Relaxed structures: MgI2 on SnS

In the stack, the two sheets are strained by up to about 3% to share a cell.

The stack (I30Mg15S26Sn26), relaxed in r2SCAN+rVV10:
97
Lattice="12.5685 0 0 -2.1607 17.8462 0 0 0 24.1766" pbc="T T F"
Sn 10.05 1.161 7.011
Sn 1.176 2.528 7.004
Sn 4.881 3.904 7.011
Sn 8.581 5.283 7.01
Sn -0.289 6.654 7.011
Sn 3.412 8.025 7.006
Sn 7.121 9.398 7.01
Sn 10.817 10.774 7.014
Sn 1.955 12.143 7.003
Sn 5.658 13.519 7.006
Sn 9.356 14.887 7.011
Sn 0.489 16.261 6.998
Sn 4.19 17.636 7.007
S 12.505 0.208 7.429
S 3.637 1.583 7.419
S 7.341 2.957 7.415
S 11.037 4.331 7.432
S 2.171 5.699 7.401
S 5.876 7.072 7.4
S 9.576 8.448 7.428
S 0.705 9.817 7.398
S 4.412 11.195 7.412
S 8.111 12.566 7.43
S -0.759 13.937 7.414
S 2.945 15.314 7.422
S 6.645 16.686 7.428
S 6.22 0.206 9.545
S 1.052 2.948 9.54
S 3.295 8.446 9.547
S 1.83 12.563 9.54
S 5.527 13.937 9.545
S 0.359 16.679 9.533
S 9.919 1.583 9.552
S 4.756 4.326 9.552
S 8.456 5.698 9.552
S -0.408 7.069 9.552
S 6.993 9.818 9.552
S 10.697 11.196 9.558
S 9.228 15.316 9.553
Sn 2.291 5.277 9.936
Sn 5.991 6.668 9.94
Sn 0.837 9.404 9.934
Sn 3.76 1.156 9.956
Sn 7.454 2.539 9.954
Sn 11.163 3.906 9.969
Sn 9.703 8.019 9.968
Sn 4.535 10.784 9.953
Sn 8.241 12.144 9.969
Sn -0.621 13.529 9.951
Sn 3.072 14.892 9.962
Sn 6.771 16.264 9.968
Sn -2.093 17.64 9.968
I 8.694 2.549 13.818
I 0.31 2.551 13.797
I 4.495 2.562 13.812
I 2.384 6.139 13.84
I 6.582 6.108 13.829
I 10.763 6.124 13.804
I 0.259 9.696 13.838
I 4.465 9.673 13.816
I 8.646 9.688 13.808
I 2.353 13.249 13.804
I 6.542 13.258 13.805
I 10.722 13.26 13.821
I 0.248 16.823 13.801
I 4.434 16.832 13.809
I 8.629 16.832 13.811
Mg 0.316 0.173 15.498
Mg 4.474 0.181 15.498
Mg 8.678 0.173 15.5
Mg 6.573 3.732 15.494
Mg 10.782 3.729 15.49
Mg 2.395 3.751 15.499
Mg 0.271 7.325 15.507
Mg 4.478 7.322 15.508
Mg 8.667 7.284 15.51
Mg 2.365 10.874 15.497
Mg 6.563 10.864 15.499
Mg 10.727 10.887 15.496
Mg 0.258 14.436 15.51
Mg 4.461 14.429 15.486
Mg 8.642 14.477 15.504
I 2.398 1.363 17.173
I 6.587 1.359 17.173
I 10.782 1.356 17.171
I 0.289 4.928 17.169
I 4.483 4.931 17.176
I 8.677 4.918 17.172
I 2.373 8.502 17.181
I 6.568 8.493 17.177
I 10.745 8.5 17.176
I 0.266 12.064 17.174
I 4.457 12.06 17.167
I 8.641 12.07 17.173
I -1.839 15.638 17.174
I 2.351 15.633 17.164
I 6.536 15.635 17.171
